Relaxed surfaces of BeAl5Ir8Ge2K2 (I4/mmm)

Miller indices refer to the conventional cell with roughly a = 4.1 Å, c = 34.5 Å. A slab's termination, or an adsorbate's site, needn't be the most stable one. Unless it was free, the lattice is the bulk crystal's, which may come from another functional.

A (001) slab (5 Al, 1 Be, 2 Ge, 8 Ir and 2 K atoms), relaxed in r2SCAN+rVV10:
18
Lattice="4.1506 0 0 0 4.1506 0 0 0 30.1246" pbc="T T F"
K 0 0 7.707
Ge 2.075 2.075 9.188
Ir 2.075 0 10.6
Ir 0 2.075 10.6
Al 0 0 12.015
Al 2.075 2.075 12.156
Ir 2.075 0 13.627
Ir 0 2.075 13.627
Al 0 0 15.062
Be 2.075 2.075 15.062
Ir 2.075 0 16.498
Ir 0 2.075 16.498
Al 2.075 2.075 17.969
Al 0 0 18.109
Ir 2.075 0 19.525
Ir 0 2.075 19.525
Ge 2.075 2.075 20.937
K 0 0 22.417

A (100) slab (30 Al, 6 Be, 12 Ge, 48 Ir and 12 K atoms), relaxed in r2SCAN+rVV10:
108
Lattice="4.1506 0 0 0 34.5206 0 0 0 25.9365" pbc="T T F"
K 0 10.891 6.785
K 0 23.629 6.785
Ge 0 5.273 7.448
Ge 0 29.248 7.448
Al 0 2.607 7.553
Al 0 14.409 7.603
Al 0 17.26 7.59
Al 0 20.111 7.603
Al 0 31.913 7.553
Ir 2.075 4.137 7.809
Ir 2.075 13.085 7.839
Ir 2.075 15.878 7.84
Ir 2.075 18.643 7.84
Ir 2.075 21.436 7.839
Ir 2.075 30.383 7.809
Be 0 0 7.922
Ir 2.075 1.33 7.926
Ir 2.075 33.19 7.926
K 2.075 7.134 9.499
K 2.075 27.387 9.499
Ge 2.075 11.456 9.68
Ge 2.075 23.065 9.68
Ir 0 12.837 9.778
Be 2.075 17.26 9.814
Ir 0 21.684 9.778
Al 2.075 2.992 9.95
Ir 0 4.409 9.875
Al 2.075 14.417 9.884
Ir 0 15.85 9.87
Ir 0 18.671 9.87
Al 2.075 20.104 9.884
Ir 0 30.112 9.875
Al 2.075 31.528 9.95
Al 2.075 0 9.989
Ir 0 1.439 9.962
Ir 0 33.082 9.962
K 0 9.988 11.829
K 0 24.533 11.829
Be 0 0 11.945
Ge 0 5.903 11.888
Ir 2.075 12.751 11.88
Al 0 14.186 11.878
Ir 2.075 15.834 11.923
Al 0 17.26 11.902
Ir 2.075 18.686 11.923
Al 0 20.334 11.878
Ir 2.075 21.77 11.88
Ge 0 28.618 11.888
Ir 2.075 1.454 12
Al 0 2.944 11.998
Ir 2.075 4.492 11.971
Ir 2.075 30.028 11.971
Al 0 31.577 11.998
Ir 2.075 33.067 12
Al 2.075 14.316 13.938
Ir 0 15.807 13.936
Ir 0 18.714 13.936
Al 2.075 20.204 13.938
Al 2.075 0 14.035
Ir 0 1.426 14.013
Ge 2.075 11.358 14.048
Ir 0 12.768 13.966
Be 2.075 17.26 13.991
Ir 0 21.753 13.966
Ge 2.075 23.163 14.048
Ir 0 33.095 14.013
Al 2.075 3.074 14.058
Ir 0 4.509 14.056
K 2.075 7.273 14.107
K 2.075 27.248 14.107
Ir 0 30.011 14.056
Al 2.075 31.446 14.058
Al 0 17.26 15.947
Al 0 14.268 15.987
Ir 2.075 15.821 15.975
Ir 2.075 18.699 15.975
Al 0 20.252 15.987
Be 0 0 16.122
Ir 2.075 1.411 16.066
Al 0 2.844 16.053
Ir 2.075 12.852 16.062
Ir 2.075 21.669 16.062
Al 0 31.677 16.053
Ir 2.075 33.11 16.066
Ir 2.075 4.423 16.158
Ir 2.075 30.097 16.158
Ge 0 5.805 16.257
Ge 0 28.716 16.257
K 0 10.126 16.437
K 0 24.394 16.437
Ir 0 15.93 18.011
Be 2.075 17.26 18.015
Ir 0 18.59 18.011
Ir 0 1.382 18.096
Ir 0 4.175 18.097
Ir 0 13.123 18.127
Ir 0 21.397 18.127
Ir 0 30.345 18.097
Ir 0 33.138 18.096
Al 2.075 0 18.347
Al 2.075 2.851 18.334
Al 2.075 31.67 18.334
Al 2.075 14.653 18.383
Al 2.075 19.868 18.383
Ge 2.075 11.987 18.488
Ge 2.075 22.533 18.488
K 2.075 6.369 19.152
K 2.075 28.152 19.152

A (101) slab (15 Al, 3 Be, 6 Ge, 24 Ir and 6 K atoms), relaxed in r2SCAN+rVV10 with the first 18 atoms held:
54
Lattice="4.1506 0 0 -2.0753 17.3846 0 0 0 27.4338" pbc="T T F"
Ge 2.075 10.554 11.901
Ir 0 11.965 12.071
Al 2.075 13.505 12.256
Ir 0 14.969 12.432
Be 2.075 16.394 12.603
Ir 2.075 0.433 12.774
Al 0 1.898 12.95
Ir 2.075 3.438 13.136
Ge 0 4.849 13.305
K 0 8.916 13.794
Ir 2.075 11.717 14.131
Al 0 13.12 14.3
Ir 2.075 14.722 14.492
Al 0 16.146 14.664
Ir 0 0.185 14.835
Al 2.075 1.787 15.027
Ir 0 3.19 15.196
K 2.075 5.992 15.533
Ge 2.075 11.757 7.486
Al 2.075 14.384 7.866
Ir 0 12.832 7.971
Ir 0 15.592 8.402
Al 0 2.173 8.537
Be 2.075 16.913 8.549
Ir 2.075 0.85 8.727
Ge 0 4.844 8.804
Ir 2.075 3.661 8.983
K 0 9.658 9.256
Ir 2.075 12.272 10.008
Al 0 13.677 10.23
Ir 2.075 15.22 10.409
Al 0 16.644 10.603
Ir 0 0.68 10.755
Al 2.075 2.228 10.938
Ir 0 3.643 11.072
K 2.075 6.352 11.132
Ge 2.075 10.116 16.11
Ir 0 11.505 16.212
Al 2.075 13.072 16.343
Ir 0 14.498 16.518
Be 2.075 15.885 16.752
Ir 0 17.295 16.856
Al 0 1.326 17.024
Ir 2.075 2.881 17.275
Ge 0 4.224 17.531
Ir 2.075 11.468 18.172
Ir 2.075 14.261 18.539
Al 0 12.76 18.568
K 0 9.031 18.728
Al 0 15.612 18.939
Ir 2.075 17.015 18.873
Ir 0 2.412 19.194
Al 2.075 1.071 19.27
K 2.075 4.484 20.421

A (118) slab (25 Al, 5 Be, 10 Ge, 40 Ir and 10 K atoms), relaxed in r2SCAN+rVV10 with the first 34 atoms held:
90
Lattice="5.8698 0 0 2.9349 20.8743 0 0 0 27.2873" pbc="T T F"
Ge 5.87 20.379 11.346
Al 5.87 10.19 11.514
Ir 1.467 8.03 11.82
Ir 4.402 8.03 11.82
Al 2.935 6.019 12.227
Be 5.87 6.019 12.227
Ir 1.467 4.008 12.634
Ir 4.402 4.008 12.634
Al 5.87 1.848 12.94
Al 2.935 1.962 13.017
K 5.87 17.571 12.985
Ge 2.935 12.533 13.108
Ir 4.402 20.729 13.359
Ir 7.337 20.729 13.359
Ir 4.402 10.533 13.522
Ir 7.337 10.533 13.522
Ge 2.935 18.728 13.772
Al 5.87 8.425 13.863
Al 2.935 8.539 13.941
K 5.87 13.691 13.896
Ir 1.467 6.38 14.247
Ir 4.402 6.38 14.247
Be 2.935 4.368 14.654
Al 5.87 4.368 14.654
Ir 1.467 2.357 15.06
Ir 4.402 2.357 15.06
Al 2.935 0.198 15.366
Al 5.87 0.312 15.444
K 2.935 15.92 15.412
Ge 5.87 10.883 15.535
Ir 4.402 19.079 15.785
Ir 7.337 19.079 15.785
Ir 1.467 8.882 15.949
Ir 4.402 8.882 15.949
K 5.87 12.557 5.801
Ge 2.935 14.165 7.09
K 2.935 0.382 7.798
Al 2.935 5.324 8.037
Al 5.87 5.304 8.022
Ir 1.513 7.322 7.968
Ir 4.357 7.322 7.968
Ir 1.484 3.34 8.571
Ir 4.386 3.34 8.571
Ir 4.559 13.593 8.696
Ir 7.181 13.593 8.696
Ge 5.87 1.392 8.869
Al 5.87 11.481 9.012
Al 2.935 11.728 9.065
Ir 1.535 9.619 9.398
Ir 4.335 9.619 9.398
Be 2.935 7.589 9.833
Al 5.87 7.673 9.841
Ir 1.468 5.657 10.251
Ir 4.402 5.657 10.251
K 2.935 19.28 10.439
Al 2.935 3.516 10.561
Al 5.87 3.634 10.595
Ge 5.87 14.204 10.761
Ir 1.473 1.492 10.92
Ir 4.397 1.492 10.92
K 2.935 15.409 10.956
Ir 4.4 12.2 11.112
Ir 7.34 12.2 11.112
Al 2.935 10.079 11.424
Ge 5.87 17.012 16.066
Al 2.935 6.739 16.293
Al 5.87 6.86 16.307
K 2.935 12.06 16.484
Ir 1.461 4.725 16.644
Ir 4.409 4.725 16.644
Al 2.935 2.704 17.054
Be 5.87 2.74 17.129
Ir 1.457 0.626 17.529
Ir 4.413 0.626 17.529
Al 2.935 19.366 17.816
Ge 2.935 9.037 17.997
Al 5.87 19.549 17.973
Ir 4.49 17.448 18.072
Ir 7.25 17.448 18.072
Ir 1.436 7.113 18.296
Ir 4.434 7.113 18.296
Al 5.87 5.12 18.877
Al 2.935 5.206 18.907
Ir 1.484 3.127 19.011
Ir 4.386 3.127 19.011
K 5.87 10.079 19.068
Be 2.935 1.379 19.189
Ge 2.935 16.12 19.23
Al 5.87 1.251 19.445
K 5.87 17.344 20.992

A (103) slab (15 Al, 3 Be, 6 Ge, 24 Ir and 6 K atoms), relaxed in r2SCAN+rVV10 with the first 24 atoms held:
54
Lattice="4.1506 0 0 -2.0753 18.3488 0 0 0 29.7877" pbc="T T F"
Ir 0 8.52 12.167
Al 2.075 9.978 12.693
Al 0 16.287 12.762
K 0 5.161 13.161
Ir 0 11.366 13.193
Ir 2.075 17.616 13.242
Be 2.075 12.715 13.68
Ir 2.075 7.815 14.119
K 2.075 1.921 14.199
Ir 0 14.065 14.167
Al 0 9.144 14.598
Al 2.075 15.453 14.668
Ir 2.075 10.662 15.146
Ir 0 16.911 15.194
Ge 2.075 5.774 15.589
Al 0 12.011 15.632
Ge 2.075 18.249 15.676
Ir 0 7.111 16.071
Ir 2.075 13.361 16.119
Al 2.075 8.57 16.597
Al 0 14.878 16.667
K 0 3.753 17.066
Ir 0 9.958 17.098
Ir 2.075 16.207 17.146
Ge 2.075 9.401 7.626
Ir 0 10.328 8.361
Al 2.075 11.867 8.613
K 0 6.907 8.939
Ir 0 12.922 9.414
Be 2.075 14.173 9.866
Ir 2.075 9.334 10.2
Ir 0 15.439 10.334
Al 2.075 16.784 10.496
Al 0 10.633 10.756
Ir 0 18.164 11.235
Ir 2.075 12.084 11.288
Ge 0 1.014 11.398
Ge 2.075 7.276 11.61
Al 0 13.437 11.789
Ir 2.075 14.785 12.262
Be 2.075 11.245 17.608
Ir 2.075 6.546 17.935
Ir 0 12.613 18.028
K 2.075 0.354 18.244
Al 2.075 13.941 18.507
Al 0 7.742 18.622
Ir 2.075 9.226 18.985
Ir 0 15.386 19.116
Al 0 10.473 19.67
Ge 2.075 16.609 19.673
Ir 2.075 11.85 19.924
Al 0 13.154 20.651
Ir 2.075 14.472 20.875
K 0 16.227 22.516

A (103) slab (25 Al, 5 Be, 10 Ge, 40 Ir and 10 K atoms), relaxed in r2SCAN+rVV10 with the first 26 atoms held:
90
Lattice="4.1506 0 0 -2.0753 18.3488 0 0 0 37.5964" pbc="T T F"
Ir 0 7.111 16.071
Ir 2.075 13.361 16.119
Al 2.075 8.57 16.597
Al 0 14.878 16.667
K 0 3.753 17.066
Ir 0 9.958 17.098
Ir 2.075 16.207 17.146
Be 2.075 11.307 17.585
Ir 2.075 6.407 18.023
K 2.075 0.513 18.103
Ir 0 12.656 18.071
Al 0 7.736 18.503
Al 2.075 14.044 18.572
Ir 2.075 9.254 19.05
Ir 0 15.503 19.098
Ge 2.075 4.366 19.493
Al 0 10.603 19.537
Ge 2.075 16.84 19.58
Ir 0 5.703 19.975
Ir 2.075 11.952 20.023
Al 2.075 7.162 20.502
Al 0 13.47 20.571
K 0 2.344 20.97
Ir 0 8.549 21.002
Ir 2.075 14.799 21.05
Be 2.075 9.899 21.489
Ge 2.075 9.419 7.599
Ir 0 10.331 8.348
Al 2.075 11.867 8.622
K 0 6.943 8.907
Ir 0 12.915 9.433
Be 2.075 14.164 9.863
Ir 2.075 9.374 10.183
Ir 0 15.397 10.348
Al 2.075 16.733 10.451
Al 0 10.663 10.754
Ir 0 18.091 11.205
Ge 0 0.941 11.267
Ir 2.075 12.093 11.308
Ge 2.075 7.315 11.578
Al 0 13.423 11.827
Ir 0 8.571 12.133
Ir 2.075 14.773 12.285
Al 2.075 9.997 12.709
Al 0 16.237 12.793
K 0 5.208 13.007
Ir 0 11.365 13.234
Ir 2.075 17.588 13.208
Be 2.075 12.732 13.691
K 2.075 1.849 13.886
Ir 2.075 7.812 14.084
Ir 0 14.069 14.214
Al 0 9.131 14.599
Al 2.075 15.466 14.696
Ir 2.075 10.658 15.156
Ir 0 16.924 15.195
Ge 2.075 5.771 15.564
Ge 2.075 18.261 15.621
Al 0 12.005 15.656
Ir 2.075 4.976 21.93
Ir 0 11.257 21.965
K 0 17.496 22.13
Al 0 6.32 22.401
Al 2.075 12.647 22.482
Ir 2.075 7.859 22.918
Ir 0 14.088 23.028
Al 0 9.195 23.407
Ge 2.075 2.992 23.51
Ge 2.075 15.409 23.519
Ir 0 4.318 23.905
Ir 2.075 10.533 23.875
Al 2.075 5.821 24.362
Al 0 12.034 24.478
Ir 0 7.166 24.853
Ir 2.075 13.355 24.995
Be 2.075 8.46 25.376
Ir 2.075 3.85 25.813
Ir 0 9.791 25.81
K 0 1.41 25.873
K 0 15.901 26.045
Al 2.075 11.119 26.295
Al 0 5.013 26.479
Ir 2.075 6.472 26.765
Ir 0 12.549 26.935
Al 0 7.682 27.474
Ge 2.075 13.789 27.494
Ir 2.075 9.058 27.713
Al 0 10.339 28.454
Ir 2.075 11.655 28.687
K 0 13.42 30.323

A (105) slab (15 Al, 3 Be, 6 Ge, 24 Ir and 6 K atoms), relaxed in r2SCAN+rVV10 with the first 33 atoms held:
54
Lattice="4.1506 0 0 -2.0753 20.1393 0 0 0 31.2359" pbc="T T F"
Al 2.075 11.94 12.31
K -2.075 20.137 12.394
Al 0 8.377 12.589
Al 2.075 4.814 12.869
Ir 0 13.269 13.109
Ir 2.075 9.607 13.328
Ir 0 6.079 13.629
Ir 2.075 2.416 13.848
Ge 2.075 14.488 13.841
Al 0 10.989 14.16
Be 2.075 7.308 14.368
Al 0 3.627 14.576
Ge 2.075 0.128 14.895
Ir 2.075 12.2 14.888
Ir 0 8.537 15.107
Ir 2.075 5.009 15.407
Ir 0 1.347 15.627
Al 2.075 9.802 15.867
K 2.075 17.998 15.952
Al 0 6.239 16.147
K 0 14.618 16.341
Al 2.075 2.676 16.426
Ir 0 11.131 16.666
Ir 2.075 7.468 16.886
Ir 0 3.94 17.186
Ir 2.075 0.277 17.406
Ge 2.075 12.349 17.399
Al 0 8.851 17.717
Be 2.075 5.169 17.925
Al 0 1.488 18.133
Ir 2.075 10.062 18.445
Ir 0 6.399 18.664
Ir 2.075 2.871 18.965
Ge 2.075 5.28 7.78
K 0 2.609 8.594
Ir 0 6.042 8.683
Al 2.075 7.516 9.195
Ir 0 8.376 10.193
Ir 2.075 4.685 10.283
Be 2.075 9.505 10.9
Al 0 5.848 11.086
Ge 2.075 2.384 11.256
Ir 0 10.683 11.637
Ir 2.075 7.151 11.878
Ir 0 3.508 12.053
Al 2.075 7.605 19.355
Al 0 3.972 19.824
K 0 12.422 19.97
Ir 0 8.917 20.225
Ir 2.075 5.274 20.349
Ge 2.075 10.005 21.002
Al 0 6.424 21.318
Ir 2.075 7.674 21.78
K 0 9.062 23.718

A (102) slab (30 Al, 6 Be, 12 Ge, 48 Ir and 12 K atoms), relaxed in r2SCAN+rVV10 with the first 54 atoms held:
108
Lattice="4.1506 0 0 0 35.5047 0 0 0 30.7446" pbc="T T F"
Al 0 11.878 12.478
Ge 2.075 21.045 12.548
Al 0 29.764 12.51
K 2.075 4.654 12.876
Ir 2.075 13.446 12.855
Ir 2.075 31.199 12.855
Al 0 14.841 13.191
Be 0 32.593 13.191
Ir 2.075 16.236 13.526
K 2.075 25.028 13.506
Ir 2.075 33.988 13.526
Ge 2.075 8.637 13.833
Al 0 17.804 13.903
Al 0 35.422 13.871
Ir 2.075 1.426 14.234
Ir 0 10.019 14.166
Ir 2.075 19.178 14.234
Ir 0 27.771 14.166
Al 2.075 11.527 14.528
Al 2.075 29.145 14.496
Ge 0 2.808 14.566
Ir 0 12.961 14.873
K 0 21.921 14.893
Ir 0 30.713 14.873
Be 2.075 14.356 15.209
Al 2.075 32.108 15.209
K 0 6.79 15.524
Ir 0 15.75 15.544
Ir 0 33.503 15.544
Al 2.075 17.185 15.889
Ge 0 25.904 15.851
Al 2.075 35.072 15.921
Ir 2.075 9.534 16.183
Ir 2.075 27.286 16.183
Ir 0 0.94 16.252
Ir 0 18.693 16.252
Al 0 10.907 16.514
Al 0 28.794 16.546
Ge 2.075 20.075 16.584
K 2.075 3.684 16.911
Ir 2.075 12.476 16.891
Ir 2.075 30.228 16.891
Al 0 13.871 17.226
Be 0 31.623 17.226
K 2.075 24.057 17.542
Ir 2.075 15.265 17.562
Ir 2.075 33.018 17.562
Ge 2.075 7.666 17.869
Al 0 16.834 17.939
Al 0 34.452 17.907
Ir 0 9.048 18.201
Ir 0 26.801 18.201
Ir 2.075 0.455 18.269
Ir 2.075 18.207 18.269
Ge 0 28.63 7.53
Ir 2.075 29.634 8.155
Al 0 31.191 8.239
Ir 2.075 32.328 8.921
K 2.075 26.298 9.11
Be 0 33.62 9.23
Al 0 0.763 9.565
Ge 2.075 10.407 9.565
Ir 2.075 34.92 9.567
Ir 0 11.429 10.145
Ir 0 28.859 10.094
Ir 2.075 2.2 10.183
Ge 0 3.408 10.196
Al 2.075 12.992 10.209
Al 2.075 30.215 10.5
Ir 0 14.117 10.902
Ir 0 31.703 10.879
K 0 8.074 11.059
Be 2.075 15.411 11.244
Al 2.075 33.095 11.231
Ir 0 16.757 11.58
Ir 0 34.484 11.554
Al 2.075 18.169 11.705
Ge 0 26.974 11.723
Al 2.075 0.496 11.913
Ir 2.075 10.553 12.126
Ir 2.075 28.28 12.125
Ir 0 1.891 12.229
Ir 0 19.672 12.277
Al 2.075 10.598 18.522
Al 2.075 28.141 18.639
Ge 0 1.736 18.715
Ir 0 29.698 18.844
Ir 0 12 18.871
K 0 20.813 19.083
Be 2.075 13.343 19.263
Al 2.075 31.047 19.356
Ir 0 14.734 19.539
Ir 0 32.461 19.492
Al 2.075 16.107 19.87
Al 2.075 33.891 20.048
Ir 2.075 8.752 20.11
Ir 0 35.225 20.158
K 0 6.247 20.334
Ir 0 17.609 20.319
Al 0 9.999 20.672
Ge 2.075 18.88 20.739
Ir 2.075 11.493 20.839
Al 0 12.789 21.406
Ir 2.075 14.185 21.504
K 2.075 1.654 21.597
Al 0 15.554 22.092
Ir 2.075 16.89 22.167
K 0 18.806 23.615

A (213) slab (30 Al, 6 Be, 12 Ge, 48 Ir and 12 K atoms), relaxed in r2SCAN+rVV10 with the first 38 atoms held:
108
Lattice="9.281 0 0 -0.9281 17.4834 0 0 0 26.5776" pbc="T T F"
Ir 1.856 2.746 11.445
Ir 7.425 14.262 11.468
Al 6.497 1.33 11.673
Ge 0 7.285 11.653
Ge 2.784 12.859 11.694
Ir 4.641 5.882 11.879
Ir 0.928 17.398 11.902
Al 0 4.351 12.126
Al 5.569 15.805 12.159
K 2.784 8.815 12.346
Ir 4.641 2.894 12.361
Ir 0.928 14.41 12.384
Be 0 1.478 12.59
Ir 4.641 0.062 12.818
Ir 7.425 6.029 12.796
K 5.569 11.624 12.833
Al 2.784 4.635 13.021
Al 8.353 16.089 13.053
Ir 7.425 3.042 13.278
Ir 3.712 14.558 13.3
Al 2.784 1.626 13.506
Ge 5.569 7.581 13.486
Ge 8.353 13.154 13.526
Ir 7.425 0.21 13.734
Ir 0.928 6.177 13.712
Al 5.569 4.646 13.959
Al 1.856 16.1 13.991
Ir 0.928 3.19 14.194
K 8.353 9.111 14.179
Ir 6.497 14.706 14.216
Be 5.569 1.774 14.422
Ir 3.712 6.325 14.628
Ir 0.928 0.358 14.651
K 1.856 11.92 14.666
Al 8.353 4.93 14.853
Al 4.641 16.384 14.886
Ir 3.712 3.338 15.11
Ir 0 14.853 15.133
Ge 0.971 13.227 7.544
K 1.127 7.288 7.652
Ir 0.043 2.028 7.938
Ge 7.353 6.257 7.921
Al 4.533 0.797 8.12
K 3.898 11.69 8.125
Ir 3.107 4.874 8.31
Al 7.434 3.542 8.385
Ir 8.348 16.842 8.383
Al 3.598 15.33 8.632
Ir 2.724 2.312 8.73
Ir 8.431 14.172 8.674
Be 7.495 0.877 9.02
Ir 5.585 5.282 9.094
Al 0.902 4.029 9.249
Ir 1.849 16.958 9.176
Al 6.43 15.594 9.291
Ir 5.607 2.423 9.589
Ge 6.579 12.885 9.56
Ir 1.854 14.005 9.624
Ge 3.713 6.832 9.74
Al 0.944 1.028 9.914
Ir 8.378 5.541 10.001
Ir 4.659 17.114 10.051
K 6.492 8.445 10.306
Al 3.734 3.946 10.382
Al 0.025 15.57 10.4
Ir 4.66 14.142 10.508
Ir 8.361 2.613 10.568
K 0.027 11.39 10.646
Be 3.679 1.164 10.695
Ir 1.829 5.705 10.903
Ir 7.4 17.263 11.03
Al 6.508 4.328 11.199
Al 2.785 15.813 11.236
Al 8.356 1.93 15.331
Ge 1.865 7.864 15.435
Ir 3.741 0.531 15.531
Ir 6.451 6.449 15.525
Ge 4.658 13.496 15.47
Al 1.851 4.932 15.776
Al 7.431 16.481 15.774
Ir 6.462 3.488 16.029
Ir 2.8 15.043 16.113
Be 1.799 2.145 16.214
K 4.6 9.434 16.28
Ir 6.451 0.702 16.515
Ir -0.036 6.612 16.52
Al 0.876 16.726 16.606
Al 4.597 5.011 16.774
K 7.442 12.327 16.792
Ir -0.08 3.69 16.981
Ir 5.591 15.307 16.952
Al 4.683 2.242 17.288
Ir 2.861 6.638 17.345
Ge 7.393 8.004 17.285
Ge 0.948 13.947 17.34
Ir 0.011 0.9 17.389
Be 7.557 2.316 17.706
Al 7.309 5.225 17.658
Al 3.699 16.821 17.706
Ir 2.657 3.634 17.765
Ir 8.307 15.428 17.787
Ir 2.686 1.018 18.088
Ir 5.445 6.851 18.061
Al 1.056 5.411 18.405
Al 6.602 17.05 18.443
Ir 1.619 15.913 18.685
K 1.017 8.916 18.819
K 3.98 13.759 19.243

A (215) slab (30 Al, 6 Be, 12 Ge, 48 Ir and 12 K atoms), relaxed in r2SCAN+rVV10 with the first 48 atoms held:
108
Lattice="9.281 0 0 -4.6405 17.8732 0 0 0 28.1043" pbc="T T F"
Ir 6.497 7.681 11.734
Al 5.569 0.082 11.855
K 4.641 10.647 11.898
Al 8.353 3.133 11.996
Al 1.856 6.184 12.137
K -1.856 13.491 12.094
Ir -3.712 16.457 12.258
Ir 3.712 1.747 12.368
Ir 6.497 4.759 12.52
Ir 0 7.922 12.63
Ge 0.928 15.085 12.627
Al 8.353 0.189 12.787
Be 1.856 3.374 12.892
Al 4.641 6.558 12.997
Ge -1.856 9.536 13.158
Ir -0.928 16.698 13.154
Ir 6.497 1.988 13.265
Ir 0 5 13.416
Ir 2.784 8.163 13.527
Al 1.856 0.564 13.648
K 0.928 11.129 13.69
Al 4.641 3.615 13.789
Al 7.425 6.665 13.929
K 3.712 13.973 13.887
Ir 1.856 16.939 14.05
Ir 0 2.229 14.161
Ir 2.784 5.241 14.312
Ir 5.569 8.404 14.423
Ge -2.784 15.566 14.419
Al 4.641 0.671 14.58
Be 7.425 3.855 14.685
Al 0.928 7.04 14.79
Ir 4.641 17.18 14.947
Ge 3.712 10.018 14.95
Ir 2.784 2.47 15.057
Ir 5.569 5.482 15.209
Ir -0.928 8.645 15.319
Al 7.425 1.045 15.44
K -2.784 11.611 15.483
Al 0.928 4.096 15.581
Al 3.712 7.147 15.722
K 0 14.455 15.679
Ir -1.856 17.421 15.843
Ir 5.569 2.711 15.954
Ir -0.928 5.723 16.105
Ir 1.856 8.886 16.216
Ge 2.784 16.048 16.212
Al 0.928 1.153 16.372
K 2.956 8.493 7.416
Ge 0.01 7.127 7.725
Ir 4.956 6.175 8.314
Ir 7.434 6.731 9.067
Ir 4.669 3.713 9.167
Al 2.763 5.404 9.328
Al 1.755 17.247 9.277
K 1.897 13.592 9.385
Ge 5.588 8.3 9.462
Be -0.144 2.571 9.713
Ir 4.724 1.158 9.774
K -0.927 9.905 9.811
Ir 7.426 4.046 9.899
Ir 0.949 7.03 9.892
Al 2.687 2.611 10.089
Al 4.573 17.542 10.202
Ir 7.433 1.284 10.544
Al 5.549 5.628 10.509
Ir 0.089 16.081 10.555
Ir 0.948 4.256 10.719
Ir 3.682 7.355 10.767
Ge 4.642 14.67 10.921
Al -1.807 17.636 10.907
Be 5.643 2.879 11.119
Al -0.898 6.028 11.216
Ge 1.839 8.959 11.251
Ir 2.825 16.183 11.313
Ir 0.964 1.488 11.465
Ir 3.669 4.485 11.675
Be 3.706 4.337 16.482
Al 6.512 7.425 16.55
Ir 0.944 17.653 16.745
Ir 8.374 2.956 16.803
Ge -0.013 10.349 16.91
Ir 1.803 6.008 17.037
Ir 4.691 9.058 17.08
Al 3.677 1.575 17.216
Al 6.434 4.572 17.348
Ir 8.33 0.066 17.656
Ir 1.842 3.236 17.728
Al -0.055 7.599 17.66
K -3.707 15.139 17.716
Ir 4.588 6.187 17.929
Ir -1.909 9.24 17.907
Al 6.52 1.758 18.012
K 2.88 11.521 18.126
Ge -0.953 16.776 18.113
Be -0.004 4.794 18.179
Al 2.868 7.942 18.23
Ir 1.819 0.458 18.57
Ir 4.594 3.42 18.571
Ir 7.393 6.323 18.757
Al 0.114 2.299 19.149
Al 2.804 4.993 19.08
Al 5.66 8.046 19.198
Ir 4.72 0.771 19.297
Ir 7.484 3.793 19.381
K 1.748 15.927 19.831
Ge 4.63 17.694 20.014
Ir 7.327 1.227 20.152

A (211) slab (30 Al, 6 Be, 12 Ge, 48 Ir and 12 K atoms), relaxed in r2SCAN+rVV10 with the first 39 atoms held:
108
Lattice="9.281 0 0 2.7843 17.2852 0 0 0 26.4612" pbc="T T F"
K 7.425 10.263 11.267
Ge 7.425 6.173 11.487
Al 7.425 3.205 11.647
Ir 2.784 4.753 11.563
Ir 2.784 1.731 11.726
Be 7.425 0.299 11.803
Ir 5.569 16.152 11.88
Ir 5.569 13.13 12.042
Al 10.209 14.679 11.959
Ge 10.209 11.711 12.119
K 10.209 7.621 12.339
Ir 5.569 4.803 12.49
Al 0.928 3.392 12.566
Al 0.928 0.349 12.73
Ir 5.569 1.781 12.653
Ir 8.353 16.202 12.807
Al 3.712 14.591 12.893
Ir 8.353 13.18 12.969
K 3.712 10.362 13.121
Ge 3.712 6.272 13.341
Ir 8.353 4.853 13.417
Al 3.712 3.304 13.5
Ir 8.353 1.831 13.579
Be 3.712 0.399 13.656
Ir 11.137 16.252 13.733
Al 6.497 14.778 13.813
Ir 11.137 13.23 13.896
Ge 6.497 11.81 13.972
K 6.497 7.72 14.192
Ir 1.856 4.903 14.344
Al 6.497 3.492 14.42
Ir 1.856 1.881 14.506
Al 6.497 0.448 14.583
Al 9.281 14.69 14.747
Ir 4.641 16.301 14.66
Ir 4.641 13.28 14.823
K 9.281 10.462 14.974
Ge 9.281 6.372 15.194
Ir 4.641 4.952 15.27
Ge 5.482 5.618 7.727
K 8.511 6.754 7.683
Ir 1.218 4.166 7.985
Al 5.428 2.912 8.07
Ir 1.005 1.464 8.223
K 2.045 10.712 8.427
Ge 8.248 11.742 8.417
Ir 4.014 13.299 8.442
Al 8.208 14.541 8.383
Ir 3.793 16.025 8.37
Be 5.381 0.113 8.489
Al 8.385 3.078 8.778
Ir 3.675 4.537 8.755
Al 8.325 0.135 8.888
Ir 3.668 1.523 8.969
Al 11.175 14.48 9.097
Ir 6.456 16.045 9.116
Ir 6.459 13.006 9.244
Ge 1.814 6 9.588
Ir 6.549 4.575 9.654
Ir 6.536 1.611 9.832
Al 1.843 3.038 9.941
Be 1.829 0.197 10.019
Ir 9.321 16.054 9.979
Ir 9.336 13.086 10.131
Ge 4.605 11.636 10.244
Al 4.63 14.654 10.249
K 4.642 7.515 10.291
Ir 9.236 4.676 10.582
Al 4.641 3.265 10.708
Ir 9.231 1.651 10.833
Al 4.648 0.245 10.883
Al 7.425 14.511 11.032
Ir 2.735 16.131 10.984
Ir 2.746 13.094 11.064
Ir 4.676 1.923 15.384
Al 9.274 3.387 15.355
Ir 7.458 16.361 15.537
Be 9.322 0.511 15.579
Al 2.778 14.902 15.669
Ir 7.411 13.335 15.763
Ge 2.776 11.96 15.956
Al 2.796 3.459 16.161
Ir 7.392 4.966 16.268
K 2.772 7.777 16.293
Al 2.784 0.554 16.377
Ir 7.395 1.97 16.401
Al 5.578 14.924 16.474
Ir 10.18 16.434 16.551
Ir 10.168 13.459 16.766
Ir 1.04 4.979 17.041
K 5.601 10.652 17.131
Be 5.489 0.604 17.296
Ir 0.947 2.033 17.279
Al 5.578 3.424 17.292
Ge 5.472 6.192 17.277
Ir 3.731 16.478 17.426
Ir 3.827 13.547 17.555
Al 8.359 15.105 17.604
Ir 3.556 4.821 17.922
Ge 8.258 12.376 17.92
Al 8.524 3.636 17.982
Ir 3.719 2.024 18.063
Al 8.451 0.658 18.206
Ir 6.501 16.574 18.214
Al 11.303 14.986 18.317
Ir 6.337 13.796 18.394
K 8.434 7.104 18.656
K 1.95 11.718 19.475
